Relaxed point defects in Ti6SiN4 (Cmcm)

Each is one defect in a periodic cell, named by the atoms that it adds and removes. Nearby atoms may have rearranged, and its site needn't be the most stable one. Unless it was free, the lattice is the bulk crystal's, which may come from another functional.

One N vacancy (N39Si10Ti60), relaxed in r2SCAN:
109
Lattice="-7.705 -5.0381 0 7.705 -5.0381 0 0 0 15.7208" pbc="T T T"
Ti 0 -10.036 0.004
N -3.093 -6.436 0.6
N 3.093 -6.436 0.6
N -1.534 -1.393 0.606
N 1.534 -1.393 0.606
Ti -1.599 -7.842 1.337
Ti 1.599 -7.842 1.337
Ti -3.084 -2.779 1.293
Ti 0 -2.804 1.287
Ti 3.084 -2.779 1.293
N 0 -9.171 1.9
N -4.628 -4.142 1.903
N -1.542 -4.13 1.897
N 1.542 -4.13 1.897
N 4.628 -4.142 1.903
Ti -3.065 -5.447 2.348
Ti 3.065 -5.447 2.348
Ti -6.167 -5.454 2.362
Ti 6.167 -5.454 2.362
Ti 0 -5.447 2.371
Ti 0 -8.651 3.92
Si -4.615 -6.706 3.928
Si -1.548 -6.722 3.915
Si 1.548 -6.722 3.915
Si 4.615 -6.706 3.928
Ti -4.616 -3.633 3.935
Ti -1.538 -3.619 3.923
Ti 1.538 -3.619 3.923
Ti 4.616 -3.633 3.935
Si 0 -1.673 3.936
Ti 0 -5.453 5.491
Ti -6.165 -5.445 5.506
Ti -3.08 -5.448 5.51
Ti 3.08 -5.448 5.51
Ti 6.165 -5.445 5.506
N -1.538 -4.139 5.948
N 1.538 -4.139 5.948
N 0 -9.171 5.955
N -4.621 -4.136 5.958
N 4.621 -4.136 5.958
Ti -1.541 -7.833 6.584
Ti 1.541 -7.833 6.584
Ti -3.079 -2.794 6.583
Ti 0 -2.794 6.569
Ti 3.079 -2.794 6.583
N -3.081 -6.437 7.254
N 0 -6.435 7.254
N 3.081 -6.437 7.254
N -1.54 -1.396 7.257
N 1.54 -1.396 7.257
Ti -4.623 -5.041 7.862
Ti -1.539 -5.04 7.858
Ti 1.539 -5.04 7.858
Ti 4.623 -5.041 7.862
Ti 0 -0.002 7.862
N -1.54 -8.682 8.469
N 1.54 -8.682 8.469
N -3.083 -3.644 8.466
N 0 -3.645 8.462
N 3.083 -3.644 8.466
Ti -3.082 -7.287 9.142
Ti 0 -7.283 9.142
Ti 3.082 -7.287 9.142
Ti -1.539 -2.251 9.142
Ti 1.539 -2.251 9.142
N -4.626 -5.944 9.771
N -1.542 -5.943 9.766
N 1.542 -5.943 9.766
N 4.626 -5.944 9.771
N 0 -0.907 9.768
Ti -6.167 -4.632 10.22
Ti -3.086 -4.63 10.214
Ti 0 -4.632 10.213
Ti 3.086 -4.63 10.214
Ti 6.167 -4.632 10.22
Si 0 -8.389 11.814
Ti -4.625 -6.471 11.793
Ti 4.625 -6.471 11.793
Ti -1.544 -6.443 11.795
Ti 1.544 -6.443 11.795
Si -4.632 -3.362 11.785
Si -1.534 -3.377 11.795
Si 1.534 -3.377 11.795
Si 4.632 -3.362 11.785
Ti 0 -1.423 11.79
Ti -3.095 -4.631 13.348
Ti 3.095 -4.631 13.348
Ti 0 -4.651 13.384
Ti -6.169 -4.632 13.356
Ti 6.169 -4.632 13.356
N -4.624 -5.942 13.816
N -1.544 -5.935 13.839
N 1.544 -5.935 13.839
N 4.624 -5.942 13.816
N 0 -0.903 13.815
Ti 0 -7.342 14.308
Ti -3.058 -7.286 14.444
Ti 3.058 -7.286 14.444
Ti -1.531 -2.255 14.438
Ti 1.531 -2.255 14.438
N -1.531 -8.665 15.136
N 1.531 -8.665 15.136
N -3.086 -3.638 15.117
N 0 -3.625 15.114
N 3.086 -3.638 15.117
Ti -4.618 -5.045 15.713
Ti -1.582 -4.983 15.707
Ti 1.582 -4.983 15.707
Ti 4.618 -5.045 15.713
